Relaxed point defects in MgZnO2 (Pna21)

Each is one defect in a periodic cell, named by the atoms that it adds and removes. Nearby atoms may have rearranged, and its site needn't be the most stable one. Unless it was free, the lattice is the bulk crystal's, which may come from another functional.

One interstitial O atom (Mg16O33Zn16, charge -1, atomic moments summing to 0.9 μB), loosely relaxed in r2SCAN:
65
Lattice="-5.644 -6.4945 5.1538 5.644 -6.4945 5.1538 -5.644 6.4945 5.1538" pbc="T T T"
Mg -0.427 -0.829 2.576
Mg 2.23 -2.596 2.65
O -3.333 -5.687 4.522
O -0.432 -4.016 4.49
O -0.446 -0.794 4.548
O 2.297 -5.673 4.584
O -3.246 -2.518 4.56
O -3.228 0.815 4.626
Mg -5.169 -5.676 5.138
Zn -5.163 -2.425 5.084
Mg -5.137 0.814 5.08
Zn -5.161 4.07 5.13
Mg 0.389 -5.707 5.204
Mg 3.296 -4.09 5.186
Zn 0.46 -2.434 5.179
Zn -2.337 -0.87 5.169
Mg -2.316 2.457 5.175
Mg -2.262 -4.175 5.289
O -1.314 -5.786 6.279
O -5.153 -5.697 7.108
O 3.36 -4.01 7.149
O -5.194 -2.394 7.075
O -5.21 0.796 7.062
O -2.372 2.4 7.138
O -5.221 4.027 7.109
O 0.44 -8.87 7.157
O 3.344 -7.334 7.176
O 0.46 -2.42 7.164
O -2.36 -0.786 7.155
O -2.53 -7.526 7.254
O 0.715 -5.631 7.264
O -2.443 -3.867 7.296
Mg -0.566 -7.194 7.628
Mg -6.173 -0.809 7.648
Mg 2.334 -8.935 7.734
Zn -3.215 -5.685 7.676
Zn -0.502 -4.097 7.699
Zn -6.035 -4.044 7.728
Mg -0.499 -0.806 7.736
Zn -3.351 0.803 7.741
Zn -6.184 2.413 7.688
Zn 2.546 -5.662 7.813
Mg -3.385 -2.307 7.791
O -0.468 -7.278 9.634
O -6.089 -0.889 9.581
O -0.492 -10.568 9.712
O -3.287 -5.671 9.687
O -6.097 -4.084 9.72
O -0.455 -4.062 9.704
O -8.902 -2.419 9.702
O -0.485 -0.787 9.706
O -3.298 -8.988 9.758
O -3.306 -2.398 9.751
Zn -2.356 -7.317 10.239
Mg -2.343 -4.039 10.223
Mg -5.142 -5.686 10.301
Zn -5.187 -2.44 10.326
Zn -2.366 -0.782 10.345
Zn -7.958 -0.78 10.395
O -2.391 -7.31 12.236
O -2.406 -4.047 12.204
O -5.202 -5.687 12.27
Mg -3.301 -8.92 12.88
Zn -3.301 -5.675 12.863
Zn -6.127 -4.037 12.879

One interstitial Mg atom (Mg17O32Zn16, charge +2), relaxed in r2SCAN:
65
Lattice="-5.644 -6.4945 5.1538 5.644 -6.4945 5.1538 -5.644 6.4945 5.1538" pbc="T T T"
O 0.504 -2.408 1.942
Mg -0.436 -0.781 2.484
O -0.371 -0.768 4.446
O 2.351 -5.686 4.527
O -3.26 0.934 4.475
O -3.29 -5.69 4.599
O -0.432 -4.051 4.568
O -3.254 -2.375 4.769
Mg 3.246 -4.035 5.047
Zn -2.206 -0.585 4.975
Mg 0.493 -5.668 5.134
Mg -2.287 -4.119 5.094
Zn -5.291 -2.42 5.095
Zn 0.482 -2.411 5.139
Mg -5.105 0.868 5.134
Mg -2.25 2.499 5.094
Zn -5.122 4.081 5.111
Mg -5.159 -5.656 5.154
Mg -3.2 -2.206 6.833
O 3.135 -4.011 7.003
O -2.221 -0.62 6.985
O -2.259 -7.424 7.064
O 0.388 -5.661 7.104
O -2.495 -4.018 7.14
O 0.4 -2.386 7.123
O -5.142 0.79 7.101
O -2.293 2.477 7.068
O 3.296 -7.29 7.156
O -5.113 -5.573 7.162
O -5.106 -2.52 7.187
O 0.529 -8.904 7.264
O -7.961 2.482 7.271
Zn -3.17 -5.88 7.553
Zn -6.38 -4.087 7.56
Mg -3.288 -8.953 7.687
Zn 2.275 -5.671 7.652
Zn -0.52 -4.016 7.748
Mg -6.082 -0.828 7.706
Zn -3.263 0.867 7.702
Zn -6.025 2.444 7.741
Mg -0.45 -7.29 7.759
Mg -0.463 -0.76 7.777
Mg 2.392 -8.887 7.862
Mg -4.131 -3.835 8.56
O -3.3 -5.484 9.598
O -5.954 -4.025 9.594
O -8.897 -2.442 9.616
O -0.494 -10.561 9.733
O -3.276 -8.861 9.653
O -0.455 -7.235 9.724
O -0.447 -4.041 9.72
O -6.081 -0.789 9.675
O -0.473 -0.774 9.749
O -3.317 -2.519 9.757
Zn -7.965 -0.844 10.216
Zn -2.366 -7.221 10.265
Zn -2.388 -0.844 10.276
Mg -5.134 -5.71 10.35
Mg -2.223 -4.006 10.474
Zn -5.169 -2.299 10.476
O -2.323 -7.295 12.247
O -5.117 -5.677 12.295
Mg -3.366 -8.875 12.811
Zn -3.245 -5.684 12.916
Zn -6.089 -4.069 12.886

One interstitial Zn atom (Mg16O32Zn17, charge +2), relaxed in r2SCAN:
65
Lattice="-5.644 -6.4945 5.1538 5.644 -6.4945 5.1538 -5.644 6.4945 5.1538" pbc="T T T"
O 0.502 -2.428 2.063
Mg -0.484 -0.819 2.589
O -3.376 0.952 4.52
O 2.355 -5.67 4.559
O -3.18 -2.453 4.621
O -0.501 -0.874 4.607
O -0.511 -3.973 4.653
Zn 0.75 -2.419 4.936
Mg -2.462 -4.281 4.954
Zn -2.49 -0.612 4.984
Mg 0.474 -5.666 5.139
Mg 3.383 -4.087 5.127
Mg -2.334 2.476 5.137
Mg -5.194 -5.717 5.228
Zn -5.163 -2.433 5.172
Mg -5.194 0.848 5.212
Zn -5.188 4.067 5.213
Zn -1.361 -2.436 6.078
O -2.327 -3.973 7.018
O -2.325 -7.283 7.126
O 0.455 -5.689 7.103
O 3.268 -4.026 7.088
O -5.201 -2.416 7.146
O 0.381 -2.408 7.093
O -2.305 -0.921 7.095
O -2.332 2.404 7.101
O 0.48 -8.918 7.171
O 3.28 -7.309 7.22
O -5.176 -5.689 7.192
O -5.177 0.796 7.18
Mg -3.227 -8.934 7.653
Mg -0.461 -7.307 7.731
Zn -3.282 -5.686 7.737
Zn 2.335 -5.64 7.67
Zn -6.146 -4.042 7.734
Mg -6.161 -0.82 7.739
Zn -3.282 0.81 7.735
Zn -6.1 2.44 7.746
Mg 2.333 -8.93 7.762
Mg -3.406 -2.455 7.83
Zn -0.437 -4.168 7.863
Mg -0.452 -0.715 7.866
O -3.102 -8.943 9.617
O -0.394 -10.581 9.724
O -0.39 -7.275 9.701
O -3.28 -5.666 9.717
O -6.122 -4.068 9.714
O -8.982 -2.46 9.687
O -6.12 -0.783 9.705
O -9.043 0.659 9.66
O -0.522 -4.05 9.788
O -3.309 -2.462 9.766
O -0.52 -0.811 9.797
Zn -2.267 -7.272 10.286
Mg -5.17 -5.682 10.284
Zn -5.211 -2.427 10.342
Zn -7.995 -0.873 10.298
Mg -2.379 -4.06 10.401
Zn -2.411 -0.821 10.377
O -5.197 -5.694 12.244
O -2.369 -7.349 12.259
O -2.361 -4.072 12.389
Zn -3.331 -5.748 12.827
Mg -3.34 -8.934 12.867
Zn -6.093 -4.059 12.888

O in place of one Mg atom (Mg15O33Zn16, charge +2), loosely relaxed in r2SCAN:
64
Lattice="-5.644 -6.4945 5.1538 5.644 -6.4945 5.1538 -5.644 6.4945 5.1538" pbc="T T T"
O 0.472 -2.444 2.002
Mg -0.517 -0.877 2.6
O 2.317 -5.661 4.552
O -0.518 -4.059 4.584
O -3.303 -2.442 4.563
O -0.472 -0.807 4.56
O -3.298 0.813 4.584
Mg -5.175 0.775 5.145
Mg -2.289 2.395 5.136
O -5.242 -5.839 5.177
Mg 0.431 -5.662 5.157
Mg -2.389 -4.053 5.172
Mg 3.279 -4.078 5.17
Zn -5.179 -2.434 5.16
Zn 0.455 -2.448 5.174
Zn -2.366 -0.819 5.17
Zn -4.995 3.809 5.264
O 0.472 -8.932 7.114
O -2.356 -7.351 7.137
O 3.281 -7.338 7.148
O -5.189 -5.732 7.149
O 0.466 -5.704 7.129
O -2.371 -4.06 7.131
O 3.294 -4.071 7.125
O -5.177 -2.421 7.136
O -5.194 0.8 7.116
O -2.343 2.439 7.112
O 0.454 -2.407 7.192
O -2.336 -0.815 7.188
Mg -0.458 -0.757 7.596
Mg -0.483 -7.325 7.718
Zn -3.254 -5.711 7.698
Zn -0.477 -4.071 7.72
Zn -6.111 -4.045 7.681
Mg -3.306 -2.438 7.717
Mg -6.139 -0.811 7.721
Zn -3.313 0.826 7.703
Mg -3.289 -8.952 7.769
Mg 2.319 -8.959 7.754
Zn 2.343 -5.676 7.765
Zn -6.146 2.4 7.76
O -0.516 -10.482 9.65
O -3.305 -8.957 9.734
O -0.482 -7.321 9.692
O -3.279 -5.683 9.67
O -6.082 -4.091 9.656
O -0.471 -4.064 9.72
O -8.895 -2.483 9.684
O -3.274 -2.456 9.692
O -6.107 -0.809 9.7
O -8.863 0.754 9.662
O -0.194 -0.391 9.881
Zn -2.361 -7.316 10.303
Mg -5.136 -5.69 10.254
Mg -2.341 -4.074 10.308
Zn -5.195 -2.457 10.289
Zn -7.978 -0.856 10.323
Zn -2.671 -0.799 10.414
O -5.158 -5.664 12.218
O -2.369 -7.324 12.289
O -2.376 -4.062 12.282
Mg -3.301 -8.947 12.864
Zn -3.307 -5.7 12.865
Zn -6.098 -4.071 12.86

O in place of one Mg atom (Mg15O33Zn16, charge -2), loosely relaxed in r2SCAN:
64
Lattice="-5.644 -6.4945 5.1538 5.644 -6.4945 5.1538 -5.644 6.4945 5.1538" pbc="T T T"
O 0.494 -2.411 2.004
Mg -0.472 -0.787 2.537
O -0.494 -0.845 4.535
O 2.283 -5.623 4.594
O -0.455 -4.008 4.588
O -3.274 -2.417 4.565
O -3.29 0.836 4.585
Mg 3.323 -4.047 5.148
Mg 0.416 -5.639 5.174
Mg -2.341 -4.027 5.168
Zn -5.17 -2.47 5.154
Zn 0.489 -2.394 5.184
Zn -2.335 -0.796 5.159
Mg -5.137 0.79 5.202
Mg -2.32 2.415 5.2
Zn -5.064 4.023 5.187
O -2.326 -7.313 7.145
O 0.462 -5.672 7.141
O -2.309 -3.986 7.143
O 3.288 -4.029 7.117
O -5.144 -2.362 7.149
O -2.341 -0.764 7.128
O -2.372 2.46 7.149
O 0.485 -8.894 7.168
O 3.268 -7.291 7.179
O 0.508 -2.392 7.159
O -5.182 0.821 7.169
O -5.137 -5.653 7.706
Zn -3.231 -5.648 7.705
Zn -6.092 -4.004 7.697
Mg -0.421 -0.727 7.744
Mg -3.28 -8.906 7.76
Mg 2.335 -8.927 7.762
Mg -0.47 -7.299 7.754
Zn 2.347 -5.632 7.762
Zn -0.432 -4.002 7.784
Mg -3.273 -2.385 7.755
Mg -6.133 -0.788 7.772
Zn -3.285 0.834 7.755
Zn -6.129 2.465 7.761
O -1.052 -1.436 9.516
O -0.562 -10.394 9.641
O -8.683 0.867 9.618
O -3.287 -8.914 9.72
O -0.422 -7.27 9.712
O -3.152 -5.649 9.737
O -6.166 -4.022 9.725
O -8.846 -2.488 9.706
O -3.404 -2.499 9.711
O -6.088 -0.782 9.73
O 0.22 -0.544 9.673
O -0.399 -4.116 9.754
Mg -5.114 -5.661 10.009
Zn -2.304 -7.297 10.324
Mg -2.287 -4.007 10.308
Zn -8.051 -0.773 10.291
Zn -5.257 -2.446 10.352
Zn -2.634 -0.801 10.394
O -5.161 -5.663 12.073
O -2.332 -7.317 12.3
O -2.339 -3.994 12.268
Mg -3.279 -8.905 12.904
Zn -3.355 -5.665 12.89
Zn -6.056 -4.118 12.909

O in place of one Mg atom (Mg15O33Zn16, charge -4), loosely relaxed in r2SCAN:
64
Lattice="-5.644 -6.4945 5.1538 5.644 -6.4945 5.1538 -5.644 6.4945 5.1538" pbc="T T T"
O 0.398 -2.484 2.039
Mg -0.534 -0.845 2.584
O 2.269 -5.675 4.614
O -3.298 -2.535 4.578
O -0.566 -0.88 4.595
O -3.308 0.819 4.611
O -0.437 -3.968 4.749
Mg -2.432 -4.301 5.12
Mg 0.386 -5.673 5.17
Mg 3.262 -4.081 5.186
Zn -5.219 -2.487 5.185
Zn 0.475 -2.374 5.242
Zn -2.405 -0.872 5.179
Mg -5.177 0.807 5.21
Mg -2.397 2.465 5.2
Zn -5.212 4.116 5.193
O -3.665 -5.725 5.561
O 0.45 -5.694 7.143
O -2.408 2.404 7.145
O 0.487 -8.953 7.207
O 3.225 -7.312 7.187
O 3.221 -4.058 7.16
O -2.336 -3.942 7.221
O 0.467 -2.365 7.217
O -5.275 -2.299 7.186
O -2.38 -0.782 7.152
O -5.202 0.807 7.162
O -2.33 -7.444 7.302
Zn -3.415 -5.709 7.487
Mg -0.475 -7.339 7.713
Zn -0.473 -4.023 7.708
Mg -3.377 -2.38 7.688
Mg -3.367 -8.989 7.75
Mg 2.327 -8.952 7.76
Zn 2.316 -5.682 7.781
Zn -6.159 -3.955 7.759
Mg -0.489 -0.742 7.773
Zn -3.349 0.808 7.782
O -5.335 -5.652 7.898
Mg -6.367 -0.638 7.898
Zn -6.334 2.346 7.878
O -7.6 0.847 8.746
O -3.369 -2.424 9.631
O -0.638 -10.393 9.652
O -3.349 -8.998 9.695
O -0.386 -7.274 9.67
O -3.233 -5.675 9.715
O -0.398 -4.093 9.695
O -8.951 -2.419 9.716
O -0.66 -0.983 9.665
O -6.217 -3.989 9.811
O -6.084 -0.884 9.88
Mg -5.199 -5.677 9.979
Zn -2.323 -7.352 10.117
Mg -2.316 -4.01 10.084
Zn -2.421 -0.827 10.331
Zn -8.111 -0.641 10.291
Zn -5.166 -2.481 10.388
O -2.392 -3.862 12.007
O -2.4 -7.479 12.071
O -5.189 -5.695 12.113
Zn -3.277 -5.665 12.521
Mg -3.33 -8.923 12.904
Zn -6.103 -4.125 12.919

O in place of one Mg atom (Mg15O33Zn16, charge +1, atomic moments summing to 2.7 μB), loosely relaxed in r2SCAN:
64
Lattice="-5.644 -6.4945 5.1538 5.644 -6.4945 5.1538 -5.644 6.4945 5.1538" pbc="T T T"
O 0.474 -2.427 1.995
Mg -0.503 -0.857 2.621
O 2.331 -5.674 4.564
O -0.493 -4.069 4.576
O -3.296 -2.44 4.559
O -0.481 -0.822 4.595
O -3.298 0.82 4.576
O -5.448 -6.104 5.076
Mg -2.321 2.418 5.145
Mg 0.454 -5.678 5.155
Mg 3.269 -4.08 5.174
Mg -2.366 -4.041 5.174
Zn 0.46 -2.452 5.175
Zn -5.169 -2.43 5.16
Zn -2.371 -0.81 5.173
Mg -5.168 0.801 5.154
Zn -5.07 3.931 5.216
O 0.487 -8.915 7.13
O -2.343 -7.343 7.141
O 3.297 -7.326 7.147
O 0.47 -5.697 7.128
O -2.358 -4.052 7.133
O 3.289 -4.056 7.132
O -5.171 -2.42 7.136
O -5.182 0.8 7.125
O -2.359 2.441 7.111
O 0.467 -2.416 7.175
O -2.347 -0.823 7.175
O -5.169 -5.699 7.439
Mg -0.46 -0.767 7.597
Mg 2.339 -8.941 7.746
Mg -0.475 -7.315 7.725
Zn -3.247 -5.707 7.712
Zn 2.352 -5.682 7.749
Zn -0.469 -4.065 7.726
Zn -6.122 -4.034 7.713
Mg -3.306 -2.441 7.727
Mg -6.132 -0.811 7.725
Zn -3.298 0.82 7.72
Zn -6.12 2.419 7.747
Mg -3.293 -8.945 7.752
O -0.571 -10.395 9.612
O -8.777 0.783 9.635
O -3.303 -8.953 9.721
O -0.465 -7.302 9.698
O -3.252 -5.676 9.707
O -6.109 -4.057 9.707
O -0.463 -4.056 9.722
O -8.914 -2.461 9.691
O -3.269 -2.452 9.698
O -6.099 -0.809 9.698
O -0.429 -0.736 9.72
Mg -5.141 -5.679 10.217
Zn -2.351 -7.319 10.309
Mg -2.329 -4.063 10.312
Zn -5.179 -2.44 10.306
Zn -7.984 -0.843 10.316
Zn -2.523 -0.806 10.369
O -5.159 -5.669 12.201
O -2.353 -7.327 12.288
O -2.352 -4.043 12.28
Zn -3.305 -5.683 12.849
Zn -6.093 -4.072 12.832
Mg -3.298 -8.932 12.874

O in place of one Mg atom (Mg15O33Zn16, charge -1, atomic moments summing to 0.9 μB), loosely relaxed in r2SCAN:
64
Lattice="-5.644 -6.4945 5.1538 5.644 -6.4945 5.1538 -5.644 6.4945 5.1538" pbc="T T T"
O 0.49 -2.425 2.026
Mg -0.484 -0.818 2.593
O 2.322 -5.67 4.588
O -0.47 -4.053 4.613
O -3.278 -2.431 4.582
O -0.518 -0.867 4.577
O -3.295 0.832 4.594
Mg -2.373 -4.073 5.149
Zn -5.173 -2.474 5.149
Mg 0.452 -5.665 5.183
Mg 3.324 -4.076 5.151
Zn 0.463 -2.421 5.21
Zn -2.357 -0.805 5.206
Mg -5.161 0.79 5.174
Mg -2.329 2.436 5.177
Zn -5.076 3.924 5.241
O 0.509 -8.888 7.139
O -2.325 -7.338 7.135
O -2.331 -4.032 7.119
O 3.284 -4.046 7.121
O -5.156 -2.386 7.139
O -5.183 0.815 7.145
O -2.377 2.452 7.131
O 3.285 -7.313 7.165
O 0.473 -5.679 7.153
O 0.478 -2.379 7.202
O -2.328 -0.794 7.196
Mg -0.468 -7.312 7.745
O -5.151 -5.679 7.736
Zn -3.239 -5.686 7.712
Zn -6.102 -4.024 7.698
Zn -0.46 -4.028 7.746
Mg -3.287 -2.43 7.721
Mg -0.416 -0.683 7.688
Zn -3.294 0.831 7.744
Mg -3.279 -8.922 7.779
Mg 2.343 -8.931 7.777
Zn 2.364 -5.665 7.765
Mg -6.131 -0.798 7.753
Zn -6.121 2.437 7.794
O -0.565 -10.396 9.592
O -8.76 0.809 9.595
O -3.308 -8.951 9.741
O -0.437 -7.292 9.707
O -3.168 -5.685 9.736
O -0.45 -4.088 9.738
O -6.161 -3.99 9.723
O -8.923 -2.461 9.701
O -3.296 -2.485 9.69
O -0.674 -1.138 9.683
O -6.079 -0.791 9.716
Mg -5.136 -5.668 9.985
Zn -2.323 -7.331 10.325
Mg -2.319 -4.066 10.331
Zn -5.189 -2.437 10.323
Zn -8.012 -0.793 10.293
Zn -2.556 -0.832 10.378
O -5.151 -5.642 12.031
O -2.337 -7.329 12.301
O -2.331 -4.004 12.286
Zn -3.348 -5.67 12.835
Zn -6.062 -4.094 12.836
Mg -3.287 -8.922 12.884
O -5.615 -6.35 14.822

O in place of one Mg atom (Mg15O33Zn16, charge -3, atomic moments summing to 0.9 μB), loosely relaxed in r2SCAN:
64
Lattice="-5.644 -6.4945 5.1538 5.644 -6.4945 5.1538 -5.644 6.4945 5.1538" pbc="T T T"
O 0.428 -2.45 2.019
Mg -0.527 -0.821 2.548
O 2.275 -5.669 4.598
O -3.308 -2.512 4.576
O -0.564 -0.862 4.553
O -3.324 0.819 4.605
O -0.464 -3.993 4.673
Mg 0.403 -5.671 5.17
Mg -2.441 -4.216 5.169
Mg 3.27 -4.079 5.172
Zn -5.222 -2.483 5.182
Zn 0.447 -2.384 5.204
Zn -2.403 -0.856 5.168
Mg -5.186 0.805 5.226
Mg -2.394 2.457 5.179
Zn -5.207 4.125 5.173
O -3.716 -5.71 5.575
O 0.442 -5.687 7.139
O 3.221 -4.057 7.149
O -2.397 -0.784 7.144
O -2.413 2.411 7.128
O 0.493 -8.959 7.19
O -2.315 -7.42 7.242
O 3.228 -7.319 7.173
O -2.327 -3.954 7.2
O 0.457 -2.373 7.181
O -5.256 -2.315 7.184
O -5.251 0.811 7.197
Zn -3.337 -5.693 7.581
Mg -3.343 -8.974 7.747
Mg -0.457 -7.343 7.722
Zn -6.164 -3.968 7.735
Zn -0.459 -4.023 7.743
Mg -3.365 -2.388 7.715
Mg 2.335 -8.964 7.756
Zn 2.313 -5.688 7.771
O -5.265 -5.646 7.805
Mg -0.503 -0.747 7.751
Zn -3.355 0.815 7.769
Zn -6.254 2.421 7.841
Mg -6.328 -0.705 7.89
O -7.885 0.784 8.983
O -0.626 -10.393 9.643
O -0.642 -0.965 9.65
O -3.353 -8.983 9.696
O -0.402 -7.271 9.677
O -3.218 -5.677 9.697
O -0.406 -4.089 9.72
O -8.951 -2.418 9.707
O -3.344 -2.447 9.663
O -6.211 -4 9.772
O -6.068 -0.872 9.849
Mg -5.189 -5.675 9.976
Zn -2.32 -7.358 10.154
Mg -2.307 -4.023 10.157
Zn -2.409 -0.814 10.315
Zn -8.096 -0.708 10.338
Zn -5.166 -2.485 10.372
O -2.388 -7.44 12.107
O -5.204 -5.698 12.09
O -2.363 -3.946 12.097
Zn -3.322 -5.689 12.568
Mg -3.336 -8.919 12.889
Zn -6.11 -4.128 12.909

O in place of one Zn atom (Mg16O33Zn15, charge +2), loosely relaxed in r2SCAN:
64
Lattice="-5.644 -6.4945 5.1538 5.644 -6.4945 5.1538 -5.644 6.4945 5.1538" pbc="T T T"
O 0.464 -2.432 1.985
Mg -0.504 -0.854 2.578
O -3.283 0.863 4.543
O -3.287 -5.705 4.562
O 2.344 -5.673 4.584
O -0.51 -4.058 4.573
O -0.502 -0.804 4.552
O -3.496 -2.435 4.823
Mg 0.46 -5.698 5.107
Mg 3.281 -4.035 5.138
Mg -2.326 2.478 5.146
Mg -5.132 -5.746 5.176
Mg -2.329 -4.172 5.22
Zn 0.46 -2.44 5.166
Zn -2.3 -0.635 5.24
Mg -5.132 0.89 5.165
Zn -5.174 4.06 5.161
O -4.883 -2.425 5.335
O -4.95 -2.391 6.778
O 0.419 -8.921 7.141
O -2.354 -7.316 7.111
O -5.165 -5.731 7.142
O 0.452 -5.703 7.088
O 3.288 -4.021 7.106
O 0.455 -2.417 7.148
O -5.151 0.83 7.126
O -2.343 2.458 7.119
O 3.249 -7.335 7.201
O -2.341 -4.074 7.153
O -2.325 -0.787 7.17
Mg -6.139 -0.76 7.614
Mg -3.314 -8.922 7.71
Mg 2.259 -8.923 7.727
Mg -0.507 -7.294 7.74
Zn 2.318 -5.665 7.701
Zn -6.206 -4.243 7.733
Zn -0.439 -4.068 7.733
Zn -6.118 2.449 7.74
Zn -3.27 -5.707 7.756
Mg -3.141 -2.433 7.767
Mg -0.454 -0.79 7.757
Zn -3.279 0.848 7.766
O -0.536 -10.759 9.648
O -6.088 -0.837 9.582
O -3.311 -8.923 9.685
O -0.568 -7.095 9.695
O -3.298 -5.661 9.73
O -6.101 -4.057 9.661
O -0.494 -4.04 9.715
O -8.944 -2.444 9.691
O -3.305 -2.445 9.706
O -0.497 -0.822 9.728
Zn -2.381 -7.307 10.289
Mg -5.164 -5.681 10.301
Zn -5.185 -2.428 10.307
Zn -7.962 -0.844 10.275
Zn -2.373 -0.805 10.341
Mg -2.348 -4.052 10.351
O -2.359 -7.321 12.272
O -5.17 -5.68 12.267
O -2.387 -4.01 12.343
Mg -3.318 -8.914 12.88
Zn -3.289 -5.69 12.884
Zn -6.109 -4.059 12.902

O in place of one Zn atom (Mg16O33Zn15, charge -2), loosely relaxed in r2SCAN:
64
Lattice="-5.644 -6.4945 5.1538 5.644 -6.4945 5.1538 -5.644 6.4945 5.1538" pbc="T T T"
O 0.474 -2.43 2.028
Mg -0.504 -0.84 2.614
O -3.039 -2.421 4.456
O -3.3 -5.646 4.572
O 2.337 -5.635 4.599
O -0.444 -4.075 4.592
O -0.433 -0.791 4.564
O -3.292 0.83 4.58
Mg -2.339 -4.027 5.147
Mg -2.359 2.452 5.089
Mg 0.487 -5.672 5.176
Mg -5.143 -5.606 5.229
Mg 3.343 -4.018 5.225
Zn 0.455 -2.423 5.174
Zn -2.364 -0.819 5.17
Mg -5.153 0.798 5.166
Zn -5.159 4.087 5.193
O -2.396 2.483 7.048
O -2.352 -7.334 7.142
O 3.302 -7.297 7.119
O 0.46 -5.685 7.127
O -2.335 -4.05 7.128
O -5.159 0.821 7.144
O -5.155 -5.762 7.204
O 3.217 -4.055 7.204
O 0.452 -2.397 7.17
O -2.314 -0.773 7.18
Zn -6.102 -4.048 7.644
Mg 2.332 -8.916 7.726
Mg -0.464 -7.324 7.744
O -5.147 -2.406 7.663
Mg -3.26 -2.413 7.72
Mg -6.127 -0.792 7.715
Mg -3.301 -8.927 7.758
Zn -3.258 -5.689 7.756
Zn 2.33 -5.715 7.759
Zn -0.455 -4.062 7.76
Mg -0.452 -0.751 7.768
Zn -3.264 0.859 7.762
Zn -6.116 2.432 7.765
O -0.738 -11.017 9.29
O -0.559 -7.096 9.629
O -3.291 -8.943 9.73
O -3.28 -5.637 9.726
O -0.419 -4.035 9.743
O -8.936 -2.414 9.695
O -3.16 -2.428 9.711
O -0.403 -0.778 9.743
O -6.154 -0.711 9.708
O -6.14 -4.098 9.75
Zn -5.142 -2.404 10.034
Mg -5.141 -5.678 10.246
Zn -2.298 -7.305 10.305
Mg -2.293 -4.061 10.309
Zn -8.004 -0.791 10.318
Zn -2.316 -0.763 10.291
O -0.262 -10.187 10.515
O -5.138 -2.374 12.144
O -5.142 -5.698 12.202
O -2.364 -7.309 12.311
O -2.34 -4.051 12.269
Zn -6.082 -3.988 12.584
Mg -3.32 -8.905 12.891
Zn -3.295 -5.666 12.888

O in place of one Zn atom (Mg16O33Zn15, charge -4), loosely relaxed in r2SCAN:
64
Lattice="-5.644 -6.4945 5.1538 5.644 -6.4945 5.1538 -5.644 6.4945 5.1538" pbc="T T T"
O 0.536 -2.411 1.916
Mg -0.647 -1.003 2.726
O -1.539 -2.574 3.631
O 2.307 -5.695 4.581
O -3.316 -5.607 4.595
O -3.337 0.863 4.621
O -0.443 -0.612 4.719
O -0.351 -4.293 4.895
Mg -2.293 -3.899 5.069
O -3.575 -2.386 5.106
Zn 0.263 -2.448 5.096
Zn -2.388 -0.869 5.129
Zn -5.193 4.067 5.135
Mg -5.216 -5.648 5.186
Mg 3.216 -4.051 5.173
Mg -5.231 0.81 5.177
Mg -2.383 2.462 5.202
Mg 0.532 -5.862 5.313
O 0.503 -8.914 7.128
O 3.18 -7.254 7.052
O -2.399 -4.09 7.113
O 3.181 -4.042 7.148
O -2.365 -7.33 7.161
O -5.294 -5.807 7.165
O 0.398 -2.401 7.155
O -2.41 -0.739 7.182
O -5.287 0.874 7.172
O -2.402 2.484 7.155
O 0.451 -5.787 7.26
Mg -3.496 -2.418 7.251
Zn -0.508 -4.099 7.643
O -5.363 -2.446 7.568
Zn -3.372 -5.693 7.698
Zn -6.183 -4.125 7.736
Mg -6.218 -0.786 7.746
Mg -0.552 -0.778 7.709
Mg -3.331 -8.91 7.769
Zn 2.332 -5.688 7.798
Zn -3.374 0.854 7.761
Zn -6.246 2.509 7.827
Mg 2.379 -8.944 7.897
Mg -0.505 -7.383 7.86
O -3.268 -2.421 9.553
O -0.665 -10.74 9.703
O -3.407 -8.929 9.732
O -0.675 -7.105 9.729
O -3.377 -5.639 9.668
O -0.467 -4.04 9.668
O -8.934 -2.422 9.687
O -6.178 -0.801 9.748
O -0.444 -0.803 9.672
O -6.193 -4.066 9.787
Mg -2.368 -4.036 10.154
Zn -5.136 -2.443 10.152
Zn -2.35 -0.839 10.234
Zn -2.447 -7.286 10.33
Zn -8.037 -0.761 10.336
Mg -5.158 -5.561 10.404
O -2.524 -4.128 12.084
O -2.457 -7.308 12.337
O -5.226 -5.661 12.345
Mg -3.382 -8.922 12.881
Zn -3.346 -5.649 12.912
Zn -6.114 -3.984 12.993

O in place of one Zn atom (Mg16O33Zn15, charge +1, atomic moments summing to 0.9 μB), loosely relaxed in r2SCAN:
64
Lattice="-5.644 -6.4945 5.1538 5.644 -6.4945 5.1538 -5.644 6.4945 5.1538" pbc="T T T"
O 0.463 -2.426 1.993
Mg -0.503 -0.84 2.576
O -0.512 -0.801 4.549
O -3.296 0.859 4.538
O -3.293 -5.699 4.558
O 2.328 -5.671 4.586
O -0.517 -4.062 4.572
O -3.421 -2.434 4.848
Mg 0.453 -5.701 5.107
Mg 3.266 -4.038 5.139
Mg -2.332 2.471 5.124
Mg -5.145 -5.729 5.165
Mg -2.336 -4.166 5.229
Zn 0.45 -2.437 5.162
Zn -2.322 -0.652 5.242
Mg -5.151 0.871 5.157
Zn -5.179 4.063 5.162
O -4.833 -2.441 5.383
O -4.95 -2.432 6.864
O 0.437 -8.909 7.145
O -2.352 -7.324 7.099
O -5.163 -5.729 7.132
O 0.458 -5.708 7.083
O 3.297 -4.019 7.11
O 0.456 -2.42 7.145
O -5.151 0.829 7.122
O -2.35 2.46 7.089
O 3.254 -7.337 7.198
O -2.329 -4.082 7.162
O -2.319 -0.786 7.181
Mg -6.117 -0.779 7.601
Mg -3.309 -8.926 7.705
Mg -0.507 -7.296 7.747
Zn 2.329 -5.663 7.697
Zn -6.151 -4.177 7.689
Zn -6.117 2.445 7.735
Mg 2.264 -8.92 7.759
Zn -3.267 -5.714 7.764
Zn -0.432 -4.079 7.75
Mg -3.129 -2.437 7.773
Mg -0.448 -0.787 7.757
Zn -3.272 0.855 7.763
O -0.579 -10.776 9.641
O -6.107 -4.043 9.641
O -6.09 -0.837 9.578
O -3.324 -8.932 9.68
O -0.601 -7.08 9.676
O -3.324 -5.647 9.735
O -0.493 -4.039 9.731
O -8.949 -2.445 9.681
O -3.299 -2.443 9.709
O -0.489 -0.817 9.725
Zn -2.404 -7.304 10.295
Mg -5.18 -5.671 10.29
Mg -2.352 -4.056 10.348
Zn -5.181 -2.426 10.316
Zn -7.968 -0.843 10.265
Zn -2.369 -0.798 10.337
O -2.352 -7.325 12.285
O -5.17 -5.687 12.251
O -2.39 -4.006 12.344
Mg -3.319 -8.916 12.873
Zn -3.293 -5.69 12.878
Zn -6.113 -4.057 12.891
